Relaxed structures from a DFT study of the ligand transfer F* + BBr3 → Br* + BFBr2, which hands Br to a top Al atom (originally bonded to 5 F) on α-AlF3(01-12) at its fivefold site

They can include metastable forms and reference structures, such as a clean host or a free molecule. Learned potentials proposed many of the starting structures, and made any amorphous part.

A slab (Al48BBr3F144), relaxed in r2SCAN+rVV10 with the first 56 atoms held:
196
Lattice="13.872 0 0 0.5614 13.8607 0 0 0 25" pbc="T T F"
F 6.68 0.451 6
F 13.616 0.451 6.001
F 3.353 3.916 6
F 10.285 3.914 6.001
F 6.958 7.379 6.001
F 13.898 7.383 6
F 3.633 10.847 6
F 10.57 10.849 6
F 1.965 0.369 7.363
F 8.901 0.369 7.363
F 3.991 1.794 7.396
F 10.927 1.794 7.397
F 5.574 3.834 7.363
F 12.509 3.834 7.362
F 0.663 5.26 7.395
F 7.6 5.259 7.396
F 2.246 7.3 7.363
F 9.181 7.299 7.362
F 4.272 8.725 7.396
F 11.207 8.725 7.395
F 5.854 10.765 7.363
F 12.791 10.765 7.363
F 0.944 12.19 7.396
F 7.88 12.19 7.396
Al 0.153 0.141 7.579
Al 7.089 0.141 7.579
Al 3.762 3.606 7.579
Al 10.697 3.606 7.58
Al 0.434 7.072 7.579
Al 7.37 7.071 7.579
Al 4.042 10.536 7.579
Al 10.978 10.537 7.579
Al 3.605 0.18 7.966
Al 10.541 0.18 7.967
Al 0.277 3.646 7.966
Al 7.214 3.645 7.967
Al 3.886 7.111 7.966
Al 10.822 7.111 7.965
Al 0.559 10.576 7.966
Al 7.494 10.576 7.966
F 6.93 1.913 8.076
F 13.866 1.913 8.076
F 2.002 3.298 8.083
F 8.938 3.297 8.086
F 3.603 5.378 8.076
F 10.539 5.378 8.075
F 5.611 6.763 8.085
F 12.546 6.763 8.082
F 7.211 8.843 8.075
F 14.147 8.843 8.077
F 2.283 10.227 8.084
F 9.219 10.228 8.083
F 3.883 12.308 8.076
F 10.819 12.308 8.077
F 5.891 13.693 8.084
F 12.827 13.693 8.084
F 4.153 3.333 9.418
F 11.065 3.355 9.449
F 7.739 6.808 9.421
F 4.416 10.27 9.426
F 11.355 10.28 9.419
F 1.096 13.72 9.416
F 8.029 13.74 9.427
F 0.794 6.814 9.454
F 3.295 0.604 9.616
F 10.23 0.6 9.618
F 6.924 4.066 9.623
F 13.826 4.088 9.598
F 3.574 7.53 9.616
F 10.515 7.536 9.607
F 7.173 11.004 9.613
F 14.118 10.982 9.621
F 0.679 2.001 10.835
F 2.143 4.054 10.847
F 5.459 0.601 10.883
F 12.398 0.594 10.876
F 7.615 2.02 10.894
F 9.083 4.076 10.942
F 4.293 5.475 10.883
F 11.211 5.478 10.922
F 5.727 7.53 10.875
F 12.68 7.526 10.926
F 0.94 8.932 10.936
F 7.871 8.955 10.881
F 2.402 10.984 10.883
F 9.334 11.012 10.869
F 4.55 12.409 10.886
F 11.497 12.419 10.885
Al 0.274 0.266 11.127
Al 7.214 0.281 11.146
Al 3.896 3.739 11.131
Al 7.476 7.212 11.137
Al 4.153 10.667 11.144
Al 11.087 10.684 11.135
Al 10.834 3.738 11.2
Al 0.555 7.192 11.208
Al 3.747 0.277 11.35
Al 0.427 3.731 11.29
Al 10.945 7.224 11.329
Al 7.625 10.683 11.35
Al 10.682 0.282 11.359
Al 7.367 3.75 11.367
Al 4.021 7.205 11.358
Al 0.687 10.663 11.361
F 3.498 2.043 11.615
F 10.432 2.032 11.618
F 5.609 3.415 11.617
F 12.567 3.39 11.599
F 7.091 5.512 11.618
F 14.05 5.471 11.631
F 2.284 6.853 11.605
F 9.186 6.896 11.586
F 3.77 8.968 11.619
F 10.684 8.994 11.579
F 5.871 10.356 11.613
F 12.801 10.359 11.616
F 7.375 12.446 11.617
F 14.321 12.434 11.613
F 2.552 13.818 11.611
F 9.49 13.812 11.621
F 13.844 0.743 12.865
F 6.907 0.751 12.883
F 3.577 4.204 12.87
F 7.145 7.678 12.87
F 3.842 11.131 12.883
F 10.769 11.161 12.869
F 0.86 3.397 12.998
F 10.618 4.111 12.964
F 11.288 7.009 13.021
F 0.337 7.576 12.973
F 4.135 0.002 13.071
F 11.078 0.033 13.086
F 7.76 3.489 13.088
F 4.386 6.934 13.088
F 1.073 10.399 13.077
F 8.011 10.41 13.071
F 2.119 0.627 14.412
F 9.064 0.657 14.443
F 4.301 2.137 14.396
F 5.755 4.116 14.397
F 7.888 5.64 14.441
F 9.282 7.675 14.358
F 4.522 9.066 14.44
F 11.464 9.116 14.392
F 5.988 11.033 14.412
F 12.927 11.062 14.411
F 1.23 12.516 14.389
F 8.155 12.553 14.402
Al 0.38 0.373 14.504
Al 7.32 0.429 14.533
F 11.261 2.155 14.504
Al 4.03 3.872 14.505
F 12.758 4.124 14.462
F 0.948 5.507 14.457
Al 7.561 7.372 14.52
F 2.381 7.515 14.515
Al 4.246 10.804 14.533
Al 11.182 10.842 14.518
Al 0.623 3.776 14.738
Al 10.977 3.905 14.705
Al 0.63 7.279 14.725
Al 11.03 7.378 14.833
Al 3.894 0.39 14.907
Al 10.83 0.418 14.941
Al 7.521 3.88 14.925
F 10.651 5.616 14.931
F 12.781 6.967 14.921
Al 4.143 7.315 14.946
Al 0.811 10.772 14.908
Al 7.755 10.808 14.911
F 2.38 3.5 15.048
F 5.689 0.092 15.105
F 12.64 0.079 15.113
F 0.258 2.048 15.094
F 7.181 2.074 15.135
F 9.297 3.551 15.145
F 5.945 7.014 15.094
F 0.466 9 15.126
F 7.413 9.014 15.143
F 2.618 10.479 15.105
F 9.555 10.509 15.099
F 4.128 12.457 15.138
F 11.062 12.479 15.134
F 3.857 5.49 15.156
F 10.779 7.746 16.439
F 3.584 0.845 16.477
F 10.543 0.789 16.535
F 7.184 4.286 16.501
F 3.91 7.719 16.542
F 0.535 11.223 16.485
F 7.462 11.248 16.486
F 0.521 4.008 16.552
Br 11.721 4.321 17.347
Br 0.526 6.709 17.321
B 13.72 4.758 17.606
Br 0.418 4.171 19.357

A slab (Al48BBr3F144), relaxed in r2SCAN+rVV10 with the first 56 atoms held:
196
Lattice="13.872 0 0 0.5614 13.8607 0 0 0 25" pbc="T T F"
F 6.68 0.451 6
F 13.616 0.451 6.001
F 3.353 3.916 6
F 10.285 3.914 6.001
F 6.958 7.379 6.001
F 13.898 7.383 6
F 3.633 10.847 6
F 10.57 10.849 6
F 1.965 0.369 7.363
F 8.901 0.369 7.363
F 3.991 1.794 7.396
F 10.927 1.794 7.397
F 5.574 3.834 7.363
F 12.509 3.834 7.362
F 0.663 5.26 7.395
F 7.6 5.259 7.396
F 2.246 7.3 7.363
F 9.181 7.299 7.362
F 4.272 8.725 7.396
F 11.207 8.725 7.395
F 5.854 10.765 7.363
F 12.791 10.765 7.363
F 0.944 12.19 7.396
F 7.88 12.19 7.396
Al 0.153 0.141 7.579
Al 7.089 0.141 7.579
Al 3.762 3.606 7.579
Al 10.697 3.606 7.58
Al 0.434 7.072 7.579
Al 7.37 7.071 7.579
Al 4.042 10.536 7.579
Al 10.978 10.537 7.579
Al 3.605 0.18 7.966
Al 10.541 0.18 7.967
Al 0.277 3.646 7.966
Al 7.214 3.645 7.967
Al 3.886 7.111 7.966
Al 10.822 7.111 7.965
Al 0.559 10.576 7.966
Al 7.494 10.576 7.966
F 6.93 1.913 8.076
F 13.866 1.913 8.076
F 2.002 3.298 8.083
F 8.938 3.297 8.086
F 3.603 5.378 8.076
F 10.539 5.378 8.075
F 5.611 6.763 8.085
F 12.546 6.763 8.082
F 7.211 8.843 8.075
F 14.147 8.843 8.077
F 2.283 10.227 8.084
F 9.219 10.228 8.083
F 3.883 12.308 8.076
F 10.819 12.308 8.077
F 5.891 13.693 8.084
F 12.827 13.693 8.084
F 4.141 3.338 9.419
F 0.813 6.806 9.422
F 7.747 6.808 9.425
F 4.421 10.272 9.425
F 11.355 10.263 9.42
F 1.092 13.731 9.425
F 8.026 13.733 9.423
F 11.055 3.355 9.461
F 3.3 0.601 9.618
F 10.219 0.616 9.605
F 6.922 4.073 9.617
F 13.84 4.067 9.613
F 3.573 7.537 9.615
F 10.511 7.518 9.619
F 7.183 11.002 9.615
F 14.118 11 9.616
F 5.463 0.602 10.897
F 12.394 0.586 10.886
F 0.68 2.006 10.874
F 7.607 2.014 10.879
F 2.133 4.064 10.865
F 4.276 5.484 10.878
F 11.21 5.472 10.943
F 5.735 7.534 10.878
F 12.672 7.526 10.873
F 0.948 8.948 10.882
F 7.883 8.95 10.88
F 2.412 10.996 10.88
F 9.347 10.996 10.883
F 4.564 12.412 10.887
F 11.491 12.404 10.853
F 9.075 4.062 10.953
Al 0.281 0.274 11.144
Al 7.211 0.277 11.139
Al 3.88 3.743 11.135
Al 0.55 7.204 11.139
Al 7.487 7.209 11.143
Al 4.163 10.673 11.142
Al 11.098 10.667 11.136
Al 10.827 3.733 11.223
Al 10.674 0.271 11.31
Al 0.423 3.74 11.346
Al 3.746 0.28 11.356
Al 7.351 3.748 11.354
Al 4.023 7.211 11.352
Al 10.959 7.206 11.359
Al 0.699 10.674 11.352
Al 7.632 10.676 11.35
F 3.491 2.042 11.613
F 10.432 2.012 11.631
F 5.595 3.417 11.592
F 12.556 3.391 11.607
F 7.093 5.513 11.613
F 14.04 5.505 11.608
F 2.269 6.888 11.611
F 9.202 6.895 11.617
F 3.773 8.976 11.614
F 10.708 8.976 11.61
F 5.88 10.352 11.614
F 12.815 10.354 11.613
F 7.381 12.44 11.616
F 14.319 12.437 11.617
F 2.558 13.806 11.613
F 9.489 13.801 11.597
F 6.951 0.74 12.889
F 13.856 0.728 12.885
F 3.584 4.205 12.87
F 7.176 7.683 12.878
F 14.117 7.681 12.87
F 3.856 11.137 12.88
F 10.8 11.148 12.879
F 10.592 4.115 12.982
F 11.582 13.799 13.035
F 4.14 0.01 13.075
F 0.835 3.457 13.051
F 7.689 3.464 13.067
F 4.41 6.942 13.071
F 11.357 6.966 13.071
F 1.088 10.416 13.075
F 8.024 10.402 13.07
F 0.956 5.611 14.344
F 2.131 0.65 14.42
F 4.29 2.14 14.419
F 11.185 2.051 14.408
F 5.719 4.115 14.425
F 12.698 4.086 14.395
F 7.868 5.619 14.41
F 2.399 7.573 14.429
F 9.331 7.593 14.415
F 4.549 9.076 14.411
F 11.503 9.075 14.408
F 6.01 11.034 14.429
F 12.946 11.051 14.417
F 8.168 12.541 14.382
Al 0.396 0.421 14.548
Al 7.297 0.407 14.547
Al 3.984 3.88 14.522
Al 0.656 7.338 14.517
Al 7.593 7.353 14.526
Al 4.264 10.81 14.53
Al 11.211 10.796 14.523
F 1.242 12.543 14.451
F 9.07 0.608 14.606
Al 10.963 3.829 14.737
Al 10.852 0.342 14.795
Al 3.885 0.4 14.919
Al 0.567 3.875 14.886
Al 7.48 3.869 14.902
Al 4.162 7.327 14.917
Al 11.1 7.322 14.906
Al 0.841 10.788 14.922
Al 7.776 10.794 14.906
F 12.599 0.046 15.007
F 9.235 3.511 15.012
F 5.68 0.061 15.107
F 0.234 2.069 15.115
F 7.153 2.05 15.13
F 2.364 3.532 15.068
F 3.845 5.528 15.126
F 10.76 5.559 15.09
F 5.964 7.029 15.098
F 12.908 7.007 15.098
F 0.52 8.991 15.116
F 7.462 9.003 15.138
F 2.638 10.481 15.106
F 9.584 10.492 15.091
F 4.131 12.458 15.129
F 11.08 12.458 15.161
F 3.597 0.812 16.502
F 7.205 4.273 16.49
F 0.381 4.356 16.465
F 3.883 7.754 16.497
F 10.823 7.766 16.485
F 0.529 11.19 16.503
F 7.518 11.255 16.482
F 10.672 0.74 16.555
Br 11.339 3.46 17.212
B 11.298 1.417 17.75
Br 13.122 0.732 18.008
Br 10.082 1.184 19.242

A slab (Al48BBr3F144), relaxed in r2SCAN+rVV10 with the first 56 atoms held:
196
Lattice="13.872 0 0 0.5614 13.8607 0 0 0 25" pbc="T T F"
F 6.68 0.451 6
F 13.616 0.451 6.001
F 3.353 3.916 6
F 10.285 3.914 6.001
F 6.958 7.379 6.001
F 13.898 7.383 6
F 3.633 10.847 6
F 10.57 10.849 6
F 1.965 0.369 7.363
F 8.901 0.369 7.363
F 3.991 1.794 7.396
F 10.927 1.794 7.397
F 5.574 3.834 7.363
F 12.509 3.834 7.362
F 0.663 5.26 7.395
F 7.6 5.259 7.396
F 2.246 7.3 7.363
F 9.181 7.299 7.362
F 4.272 8.725 7.396
F 11.207 8.725 7.395
F 5.854 10.765 7.363
F 12.791 10.765 7.363
F 0.944 12.19 7.396
F 7.88 12.19 7.396
Al 0.153 0.141 7.579
Al 7.089 0.141 7.579
Al 3.762 3.606 7.579
Al 10.697 3.606 7.58
Al 0.434 7.072 7.579
Al 7.37 7.071 7.579
Al 4.042 10.536 7.579
Al 10.978 10.537 7.579
Al 3.605 0.18 7.966
Al 10.541 0.18 7.967
Al 0.277 3.646 7.966
Al 7.214 3.645 7.967
Al 3.886 7.111 7.966
Al 10.822 7.111 7.965
Al 0.559 10.576 7.966
Al 7.494 10.576 7.966
F 6.93 1.913 8.076
F 13.866 1.913 8.076
F 2.002 3.298 8.083
F 8.938 3.297 8.086
F 3.603 5.378 8.076
F 10.539 5.378 8.075
F 5.611 6.763 8.085
F 12.546 6.763 8.082
F 7.211 8.843 8.075
F 14.147 8.843 8.077
F 2.283 10.227 8.084
F 9.219 10.228 8.083
F 3.883 12.308 8.076
F 10.819 12.308 8.077
F 5.891 13.693 8.084
F 12.827 13.693 8.084
F 4.148 3.338 9.418
F 0.814 6.804 9.422
F 7.745 6.808 9.425
F 4.417 10.271 9.426
F 11.356 10.267 9.418
F 1.095 13.732 9.422
F 8.024 13.737 9.424
F 11.061 3.361 9.464
F 3.294 0.603 9.616
F 10.231 0.601 9.616
F 6.922 4.069 9.621
F 13.823 4.083 9.601
F 3.569 7.534 9.615
F 10.51 7.515 9.617
F 7.177 10.998 9.614
F 14.12 10.993 9.617
F 2.136 4.07 10.839
F 5.453 0.6 10.886
F 12.399 0.593 10.877
F 0.681 2.014 10.873
F 7.604 2.018 10.888
F 4.275 5.482 10.885
F 11.215 5.474 10.946
F 5.732 7.531 10.873
F 12.676 7.527 10.873
F 0.947 8.941 10.895
F 7.879 8.948 10.884
F 2.408 10.99 10.884
F 9.341 10.997 10.872
F 4.555 12.413 10.89
F 11.495 12.406 10.872
F 9.077 4.069 10.955
Al 0.273 0.271 11.14
Al 7.21 0.278 11.143
Al 3.884 3.742 11.132
Al 0.55 7.205 11.138
Al 7.485 7.208 11.143
Al 4.16 10.673 11.144
Al 11.094 10.672 11.133
Al 10.828 3.733 11.227
Al 0.422 3.748 11.302
Al 4.022 7.213 11.349
Al 3.741 0.281 11.356
Al 10.682 0.272 11.352
Al 7.356 3.747 11.364
Al 10.957 7.21 11.354
Al 0.693 10.672 11.355
Al 7.63 10.677 11.352
F 3.486 2.048 11.611
F 10.435 2.022 11.627
F 5.594 3.423 11.608
F 12.569 3.4 11.617
F 7.091 5.512 11.615
F 14.044 5.504 11.605
F 2.268 6.883 11.61
F 9.2 6.893 11.616
F 3.771 8.974 11.617
F 10.702 8.977 11.595
F 12.812 10.347 11.609
F 5.875 10.352 11.613
F 7.377 12.439 11.612
F 14.318 12.432 11.613
F 2.551 13.814 11.609
F 9.486 13.807 11.608
F 6.893 0.739 12.876
F 13.854 0.725 12.878
F 3.556 4.202 12.876
F 14.116 7.634 12.89
F 7.158 7.676 12.876
F 3.852 11.137 12.882
F 10.785 11.13 12.867
F 0.88 3.523 13.015
F 10.602 4.122 12.985
F 4.102 0.02 13.084
F 7.712 3.473 13.081
F 4.405 6.938 13.071
F 11.367 6.988 13.061
F 1.08 10.39 13.073
F 8.015 10.408 13.072
F 11.645 13.84 13.062
F 9.052 0.646 14.373
F 4.237 2.148 14.425
F 11.234 2.105 14.409
F 5.716 4.1 14.414
F 12.732 4.169 14.41
F 7.862 5.624 14.424
F 2.383 7.56 14.398
F 9.314 7.613 14.383
F 4.534 9.075 14.422
F 11.492 9.084 14.406
F 6 11.032 14.423
F 12.942 11.032 14.415
F 1.221 12.533 14.383
F 8.158 12.542 14.419
Al 0.36 0.399 14.543
Al 7.316 0.42 14.525
F 2.1 0.639 14.496
Al 3.986 3.882 14.522
Al 0.642 7.372 14.548
Al 7.58 7.356 14.525
Al 4.259 10.815 14.533
Al 11.194 10.811 14.517
F 0.943 5.609 14.582
Al 10.971 3.848 14.742
Al 0.575 3.841 14.773
Al 3.884 0.393 14.939
Al 10.81 0.392 14.9
Al 7.491 3.865 14.919
Al 4.153 7.33 14.908
Al 11.072 7.347 14.892
Al 0.83 10.808 14.914
Al 7.77 10.797 14.918
F 0.202 2.111 14.981
F 10.741 5.59 15.03
F 5.681 0.087 15.083
F 12.618 0.08 15.117
F 7.17 2.057 15.14
F 9.255 3.542 15.085
F 2.332 3.566 15.108
F 3.836 5.522 15.124
F 5.946 7.029 15.1
F 12.892 7.034 15.114
F 7.441 8.999 15.136
F 2.63 10.491 15.101
F 9.567 10.478 15.091
F 11.062 12.449 15.103
F 4.131 12.458 15.145
F 0.528 9.007 15.153
F 10.454 0.716 16.488
F 3.634 0.821 16.524
F 0.299 4.128 16.541
F 7.164 4.29 16.493
F 3.827 7.726 16.488
F 10.785 7.768 16.475
F 7.48 11.218 16.498
F 0.546 11.252 16.489
Br 11.435 3.603 17.226
B 13.479 3.54 17.747
Br 0.214 1.687 18.01
Br 13.784 4.752 19.23
